Relaxed structures from a DFT study of H2O2 adsorbed on AlN(0001), with NH2 on three in four of the top Al atoms and NH3 on the rest

They can include metastable forms and reference structures, such as a clean host or a free molecule. Learned potentials proposed many of the starting structures, and made any amorphous part.

A slab (Al48H38N60O2), relaxed in r2SCAN+rVV10 with the first 57 atoms held:
148
Lattice="10.7517 0 0 -5.3759 9.3113 0 0 0 29" pbc="T T F"
H 1.787 0.009 5
H -0.886 1.552 5
H 1.786 3.095 5
H 7.163 3.113 5
H 4.49 4.656 5
H 1.787 6.216 5
H 7.163 6.199 5
H -0.885 7.759 5
H 1.787 9.303 5
N 7.169 0.002 6.022
N 4.48 1.552 6.023
N 9.854 1.552 6.022
N 1.793 3.106 6.022
N 7.169 3.103 6.022
N -0.896 4.656 6.023
N 4.478 4.656 6.022
N -3.583 6.209 6.023
N 1.793 6.206 6.022
N -0.897 7.76 6.023
N 4.48 7.759 6.023
N -3.583 9.31 6.023
Al 3.621 0.063 6.587
Al 0.896 1.552 6.617
Al 6.199 1.552 6.587
Al 3.62 3.041 6.587
Al -1.755 3.167 6.587
Al 0.823 4.656 6.587
Al 6.272 4.656 6.617
Al -1.755 6.144 6.587
Al 3.62 6.271 6.587
Al 0.896 7.76 6.617
Al 6.199 7.759 6.587
Al 3.621 9.248 6.587
N 3.584 0 8.482
N 8.96 0 8.482
N 0.896 1.552 8.482
N 6.272 1.552 8.482
N -1.792 3.104 8.482
N 3.584 3.104 8.482
N 0.896 4.656 8.482
N 6.272 4.656 8.482
N -1.792 6.207 8.482
N 3.584 6.207 8.482
N -4.48 7.759 8.482
N 0.896 7.759 8.482
Al 1.792 0 9.07
Al 7.168 0 9.07
Al -0.896 1.552 9.07
Al 4.48 1.552 9.07
Al 1.792 3.104 9.07
Al 7.168 3.104 9.07
Al -0.896 4.656 9.07
Al 4.48 4.656 9.07
Al -3.584 6.207 9.07
Al 1.792 6.207 9.07
Al -0.896 7.759 9.07
Al 4.48 7.759 9.07
N 1.79 0.006 10.947
N -0.89 1.552 10.948
N 7.165 3.109 10.948
N 7.163 6.204 10.947
N -0.89 7.758 10.947
N 1.79 9.306 10.948
N 4.479 1.553 10.956
N 1.789 3.103 10.954
N -0.895 4.657 10.957
N 4.482 4.654 10.953
N 1.791 6.21 10.953
N 4.479 7.757 10.958
Al 8.957 0.005 11.558
Al 0.897 1.553 11.582
Al 6.278 1.551 11.556
Al 3.58 3.107 11.569
Al 8.957 3.1 11.558
Al 0.9 4.658 11.571
Al 6.27 4.656 11.582
Al -1.797 6.213 11.558
Al 3.582 6.201 11.57
Al -4.473 7.762 11.558
Al 0.897 7.758 11.584
Al -1.793 9.305 11.557
N 8.961 0.007 13.438
N 6.279 1.55 13.431
N 8.956 3.099 13.436
N -1.803 6.213 13.435
N -4.471 7.766 13.436
N -1.792 9.302 13.434
N 0.897 1.554 13.462
N 3.578 3.099 13.458
N 0.895 4.663 13.459
N 6.268 4.657 13.462
N 3.588 6.201 13.458
N 0.897 7.756 13.464
Al 4.488 1.541 13.975
Al -0.908 4.658 13.977
Al 4.484 7.765 13.973
Al 1.798 0.006 14.072
Al 7.169 0.003 14.077
Al 9.855 1.55 14.069
Al 1.782 3.106 14.084
Al 7.167 3.102 14.069
Al 4.482 4.644 14.093
Al 1.799 6.216 14.096
Al 7.158 6.21 14.07
Al -0.894 7.753 14.069
N 7.102 0.011 15.931
N 1.871 0.098 15.928
N 4.523 1.461 15.911
N -0.881 1.601 15.949
N 1.642 3.169 15.931
N 7.196 3.15 15.93
N 4.506 4.507 15.938
N -1.009 4.719 15.916
N 7.041 6.241 15.928
N 1.88 6.298 15.939
N -0.881 7.655 15.93
N 4.554 7.807 15.901
H -0.075 2.209 16.149
H 5.37 0.925 16.188
H 3.66 0.985 16.225
H 6.319 3.578 16.231
H -1.891 4.262 16.206
H -0.998 5.72 16.196
H 5.391 7.273 16.204
H 1.81 8.356 16.247
H 4.638 8.775 16.222
H 1.145 0.678 16.33
H 9.075 2.144 16.276
H 4.583 2.408 16.292
H 1.748 4.088 16.34
H -0.223 4.224 16.335
H 7.024 5.313 16.336
H 3.707 7.424 16.321
H -0.063 8.105 16.327
H 7.861 0.469 16.421
H 7.175 2.24 16.377
H 3.66 4.192 16.39
H 2.6 5.8 16.441
H -2.937 6.695 16.399
H -1.655 8.146 16.366
H -3.599 8.535 16.431
H 2.061 2.483 16.543
H 4.955 5.198 16.524
H 1.066 6.396 16.53
H 10.085 0.868 17.553
O 10.233 0.426 18.44
O 3.621 8.979 18.549
H 8.542 0.168 19.237

A slab (Al48H38N60O2), relaxed in r2SCAN+rVV10 with the first 57 atoms held:
148
Lattice="10.7517 0 0 -5.3759 9.3113 0 0 0 29" pbc="T T F"
H 1.787 0.009 5
H -0.886 1.552 5
H 1.786 3.095 5
H 7.163 3.113 5
H 4.49 4.656 5
H 1.787 6.216 5
H 7.163 6.199 5
H -0.885 7.759 5
H 1.787 9.303 5
N 7.169 0.002 6.022
N 4.48 1.552 6.023
N 9.854 1.552 6.022
N 1.793 3.106 6.022
N 7.169 3.103 6.022
N -0.896 4.656 6.023
N 4.478 4.656 6.022
N -3.583 6.209 6.023
N 1.793 6.206 6.022
N -0.897 7.76 6.023
N 4.48 7.759 6.023
N -3.583 9.31 6.023
Al 3.621 0.063 6.587
Al 0.896 1.552 6.617
Al 6.199 1.552 6.587
Al 3.62 3.041 6.587
Al -1.755 3.167 6.587
Al 0.823 4.656 6.587
Al 6.272 4.656 6.617
Al -1.755 6.144 6.587
Al 3.62 6.271 6.587
Al 0.896 7.76 6.617
Al 6.199 7.759 6.587
Al 3.621 9.248 6.587
N 3.584 0 8.482
N 8.96 0 8.482
N 0.896 1.552 8.482
N 6.272 1.552 8.482
N -1.792 3.104 8.482
N 3.584 3.104 8.482
N 0.896 4.656 8.482
N 6.272 4.656 8.482
N -1.792 6.207 8.482
N 3.584 6.207 8.482
N -4.48 7.759 8.482
N 0.896 7.759 8.482
Al 1.792 0 9.07
Al 7.168 0 9.07
Al -0.896 1.552 9.07
Al 4.48 1.552 9.07
Al 1.792 3.104 9.07
Al 7.168 3.104 9.07
Al -0.896 4.656 9.07
Al 4.48 4.656 9.07
Al -3.584 6.207 9.07
Al 1.792 6.207 9.07
Al -0.896 7.759 9.07
Al 4.48 7.759 9.07
N 1.791 0.007 10.946
N 1.787 3.103 10.95
N 7.163 6.203 10.947
N -0.89 7.757 10.947
N -0.892 1.548 10.951
N 4.48 1.554 10.958
N 7.168 3.108 10.951
N -0.895 4.654 10.958
N 4.484 4.652 10.951
N 1.794 6.213 10.95
N 4.478 7.759 10.958
N 1.788 9.309 10.952
Al 8.954 0.003 11.568
Al 0.895 1.554 11.582
Al 6.278 1.555 11.567
Al 3.576 3.108 11.566
Al 8.959 3.095 11.563
Al 0.904 4.661 11.564
Al 6.271 4.655 11.583
Al -1.798 6.212 11.553
Al 3.585 6.2 11.567
Al -4.474 7.762 11.555
Al 0.898 7.759 11.582
Al -1.793 9.305 11.554
N -1.785 3.093 13.445
N 3.565 3.101 13.45
N 0.902 4.674 13.446
N -1.803 6.212 13.431
N -4.47 7.768 13.431
N -1.789 9.299 13.431
N 0.896 1.555 13.46
N 6.275 1.563 13.451
N 6.271 4.656 13.463
N 3.597 6.194 13.452
N 0.894 7.758 13.461
N 3.572 9.307 13.451
Al 4.475 1.548 13.967
Al -0.898 4.659 13.956
Al 4.488 7.758 13.975
Al 1.798 0.006 14.064
Al 7.156 0.003 14.092
Al 9.858 1.538 14.089
Al 1.768 3.112 14.086
Al 7.179 3.112 14.088
Al 4.485 4.635 14.085
Al 1.807 6.224 14.087
Al 7.159 6.214 14.069
Al -0.897 7.747 14.057
N 1.874 0.102 15.927
N 6.999 0.059 15.931
N 9.879 1.388 15.93
N 4.417 1.515 15.901
N 1.579 3.181 15.925
N 7.297 3.22 15.931
N 4.536 4.451 15.929
N -0.951 4.722 15.884
N 7.048 6.241 15.928
N 1.953 6.353 15.918
N -0.88 7.725 15.944
N 4.577 7.763 15.905
H 1.04 0.599 16.237
H 5.204 0.949 16.236
H 3.516 1.082 16.188
H 4.509 2.481 16.237
H -1.853 4.326 16.186
H -0.889 5.703 16.178
H 5.402 7.195 16.188
H -0.043 8.274 16.172
H 4.699 8.737 16.21
H -0.174 4.175 16.266
H 7.085 5.281 16.264
H 3.7 7.388 16.277
H -1.646 8.301 16.284
H 7.137 0.925 16.428
H 9.045 1.085 16.413
H 7.942 2.625 16.429
H 1.76 4.063 16.384
H 3.674 4.227 16.406
H 2.647 5.777 16.375
H -2.937 6.7 16.406
H -3.566 8.523 16.407
H -0.376 2.077 16.478
H 1.879 2.427 16.528
H 6.443 3.337 16.462
H 5.065 5.1 16.496
H 1.916 8.59 16.504
H 1.187 6.478 16.564
H -0.599 7.001 17.543
O -0.279 6.609 18.407
O 0.711 7.607 18.781
H 0.26 8.032 19.52

A slab (Al48H38N60O2), relaxed in r2SCAN+rVV10 with the first 57 atoms held:
148
Lattice="10.7517 0 0 -5.3759 9.3113 0 0 0 29" pbc="T T F"
H 1.787 0.009 5
H -0.886 1.552 5
H 1.786 3.095 5
H 7.163 3.113 5
H 4.49 4.656 5
H 1.787 6.216 5
H 7.163 6.199 5
H -0.885 7.759 5
H 1.787 9.303 5
N 7.169 0.002 6.022
N 4.48 1.552 6.023
N 9.854 1.552 6.022
N 1.793 3.106 6.022
N 7.169 3.103 6.022
N -0.896 4.656 6.023
N 4.478 4.656 6.022
N -3.583 6.209 6.023
N 1.793 6.206 6.022
N -0.897 7.76 6.023
N 4.48 7.759 6.023
N -3.583 9.31 6.023
Al 3.621 0.063 6.587
Al 0.896 1.552 6.617
Al 6.199 1.552 6.587
Al 3.62 3.041 6.587
Al -1.755 3.167 6.587
Al 0.823 4.656 6.587
Al 6.272 4.656 6.617
Al -1.755 6.144 6.587
Al 3.62 6.271 6.587
Al 0.896 7.76 6.617
Al 6.199 7.759 6.587
Al 3.621 9.248 6.587
N 3.584 0 8.482
N 8.96 0 8.482
N 0.896 1.552 8.482
N 6.272 1.552 8.482
N -1.792 3.104 8.482
N 3.584 3.104 8.482
N 0.896 4.656 8.482
N 6.272 4.656 8.482
N -1.792 6.207 8.482
N 3.584 6.207 8.482
N -4.48 7.759 8.482
N 0.896 7.759 8.482
Al 1.792 0 9.07
Al 7.168 0 9.07
Al -0.896 1.552 9.07
Al 4.48 1.552 9.07
Al 1.792 3.104 9.07
Al 7.168 3.104 9.07
Al -0.896 4.656 9.07
Al 4.48 4.656 9.07
Al -3.584 6.207 9.07
Al 1.792 6.207 9.07
Al -0.896 7.759 9.07
Al 4.48 7.759 9.07
N 1.79 0.006 10.947
N -0.89 1.552 10.948
N 7.164 3.109 10.948
N 7.164 6.203 10.948
N -0.89 7.758 10.947
N 1.79 9.306 10.949
N 4.479 1.554 10.957
N 1.789 3.103 10.953
N -0.894 4.656 10.956
N 4.482 4.655 10.953
N 1.792 6.21 10.954
N 4.48 7.758 10.957
Al 8.958 0.004 11.558
Al 0.898 1.554 11.582
Al 6.278 1.552 11.556
Al 3.579 3.109 11.568
Al 8.957 3.1 11.556
Al 0.9 4.658 11.57
Al 6.27 4.656 11.584
Al -1.797 6.212 11.558
Al 3.584 6.203 11.572
Al -4.473 7.762 11.559
Al 0.896 7.757 11.582
Al -1.794 9.304 11.556
N 8.958 0.006 13.436
N 6.278 1.549 13.436
N 8.954 3.1 13.432
N -1.8 6.212 13.435
N -4.47 7.767 13.437
N -1.791 9.301 13.434
N 0.9 1.555 13.462
N 3.576 3.104 13.455
N 0.895 4.664 13.457
N 6.269 4.656 13.464
N 3.59 6.205 13.462
N 0.896 7.757 13.463
Al 4.483 1.545 13.966
Al -0.908 4.655 13.977
Al 4.487 7.769 13.981
Al 1.799 0.009 14.071
Al 7.167 0.002 14.067
Al -0.897 1.555 14.07
Al 1.781 3.108 14.09
Al 7.169 3.102 14.075
Al 4.484 4.646 14.094
Al 1.798 6.215 14.092
Al 7.161 6.209 14.071
Al -0.894 7.753 14.069
N 1.893 0.09 15.93
N -0.857 1.506 15.928
N 4.49 1.488 15.9
N 7.209 3.15 15.933
N 1.655 3.169 15.934
N 4.518 4.517 15.939
N -0.998 4.671 15.914
N 7.07 6.249 15.931
N 1.912 6.3 15.931
N -0.881 7.665 15.93
N 4.589 7.837 15.919
N 1.818 9.294 15.945
H 5.3 0.948 16.221
H 3.615 1.026 16.21
H -0.048 2.055 16.222
H -1.883 4.204 16.193
H -0.984 5.656 16.228
H 5.443 7.321 16.206
H 1.918 8.297 16.171
H 4.645 8.832 16.204
H 8.066 0.387 16.278
H 1.113 0.593 16.337
H 4.562 2.437 16.275
H 6.329 3.552 16.255
H -0.207 4.153 16.301
H 7.044 5.319 16.336
H 3.761 7.419 16.341
H -0.018 7.987 16.349
H 9.123 1.963 16.401
H 7.249 2.249 16.396
H 1.77 4.077 16.364
H 3.684 4.205 16.415
H 2.665 5.801 16.382
H -2.863 6.672 16.357
H -1.594 8.235 16.372
H -3.517 8.499 16.391
H 2.034 2.459 16.545
H 4.998 5.191 16.52
H 1.15 6.397 16.587
H 6.468 0.129 17.584
O 6.06 0.082 18.493
H -0.171 7.732 18.736
O 0.769 7.958 18.719

A slab (Al48H38N60O2), relaxed in r2SCAN+rVV10 with the first 57 atoms held:
148
Lattice="10.7517 0 0 -5.3759 9.3113 0 0 0 29" pbc="T T F"
H 1.787 0.009 5
H -0.886 1.552 5
H 1.786 3.095 5
H 7.163 3.113 5
H 4.49 4.656 5
H 1.787 6.216 5
H 7.163 6.199 5
H -0.885 7.759 5
H 1.787 9.303 5
N 7.169 0.002 6.022
N 4.48 1.552 6.023
N 9.854 1.552 6.022
N 1.793 3.106 6.022
N 7.169 3.103 6.022
N -0.896 4.656 6.023
N 4.478 4.656 6.022
N -3.583 6.209 6.023
N 1.793 6.206 6.022
N -0.897 7.76 6.023
N 4.48 7.759 6.023
N -3.583 9.31 6.023
Al 3.621 0.063 6.587
Al 0.896 1.552 6.617
Al 6.199 1.552 6.587
Al 3.62 3.041 6.587
Al -1.755 3.167 6.587
Al 0.823 4.656 6.587
Al 6.272 4.656 6.617
Al -1.755 6.144 6.587
Al 3.62 6.271 6.587
Al 0.896 7.76 6.617
Al 6.199 7.759 6.587
Al 3.621 9.248 6.587
N 3.584 0 8.482
N 8.96 0 8.482
N 0.896 1.552 8.482
N 6.272 1.552 8.482
N -1.792 3.104 8.482
N 3.584 3.104 8.482
N 0.896 4.656 8.482
N 6.272 4.656 8.482
N -1.792 6.207 8.482
N 3.584 6.207 8.482
N -4.48 7.759 8.482
N 0.896 7.759 8.482
Al 1.792 0 9.07
Al 7.168 0 9.07
Al -0.896 1.552 9.07
Al 4.48 1.552 9.07
Al 1.792 3.104 9.07
Al 7.168 3.104 9.07
Al -0.896 4.656 9.07
Al 4.48 4.656 9.07
Al -3.584 6.207 9.07
Al 1.792 6.207 9.07
Al -0.896 7.759 9.07
Al 4.48 7.759 9.07
N 1.791 0.007 10.947
N 7.162 6.203 10.946
N -0.89 7.757 10.946
N -0.892 1.548 10.951
N 4.48 1.554 10.959
N 1.787 3.103 10.95
N 7.168 3.108 10.951
N -0.895 4.654 10.958
N 4.483 4.652 10.951
N 1.794 6.213 10.951
N 4.478 7.759 10.958
N 1.788 9.309 10.952
Al 8.954 0.002 11.568
Al 0.895 1.554 11.583
Al 6.278 1.555 11.567
Al 3.576 3.108 11.568
Al 8.959 3.095 11.564
Al 0.904 4.661 11.565
Al 6.271 4.654 11.584
Al -1.798 6.212 11.552
Al 3.586 6.199 11.569
Al -4.474 7.762 11.555
Al 0.898 7.759 11.582
Al -1.793 9.305 11.555
N -1.785 3.092 13.446
N 0.901 4.674 13.448
N -1.803 6.211 13.428
N -4.47 7.768 13.431
N -1.788 9.298 13.432
N 0.896 1.555 13.462
N 6.275 1.562 13.451
N 3.564 3.101 13.453
N 6.271 4.655 13.463
N 3.597 6.194 13.453
N 0.895 7.759 13.46
N 3.572 9.307 13.452
Al 4.475 1.547 13.97
Al -0.9 4.66 13.957
Al 4.489 7.758 13.976
Al 1.799 0.005 14.065
Al 7.155 0.004 14.092
Al 9.857 1.538 14.089
Al 1.768 3.112 14.088
Al 7.178 3.111 14.089
Al 4.485 4.634 14.088
Al 1.807 6.225 14.087
Al 7.16 6.213 14.069
Al -0.896 7.745 14.057
N 7.001 0.042 15.934
N 1.879 0.103 15.926
N 9.885 1.389 15.931
N 4.428 1.509 15.903
N 1.577 3.183 15.931
N 7.301 3.213 15.932
N 4.539 4.451 15.931
N -0.952 4.719 15.884
N 7.047 6.236 15.926
N 1.956 6.354 15.921
N -0.886 7.709 15.942
N 4.59 7.759 15.906
H 1.046 0.599 16.241
H 5.213 0.937 16.235
H 3.525 1.082 16.194
H 4.527 2.473 16.243
H -1.853 4.317 16.183
H -0.894 5.698 16.192
H 5.42 7.19 16.18
H -0.036 8.223 16.193
H 4.713 8.732 16.213
H -0.17 4.169 16.253
H 7.083 5.277 16.265
H 3.719 7.38 16.289
H -1.636 8.318 16.265
H 9.061 1.086 16.428
H 7.946 2.609 16.418
H 1.776 4.067 16.38
H 3.684 4.219 16.418
H 2.66 5.774 16.356
H -2.943 6.695 16.412
H -3.55 8.529 16.417
H 7.167 0.891 16.452
H -0.358 2.078 16.471
H 1.897 2.432 16.526
H 6.45 3.324 16.468
H 5.073 5.095 16.499
H 1.948 8.55 16.46
H 1.182 6.422 16.568
H -0.919 7.057 17.641
O 0.239 5.934 18.644
O -0.941 6.787 18.598
H -0.164 5.107 18.937
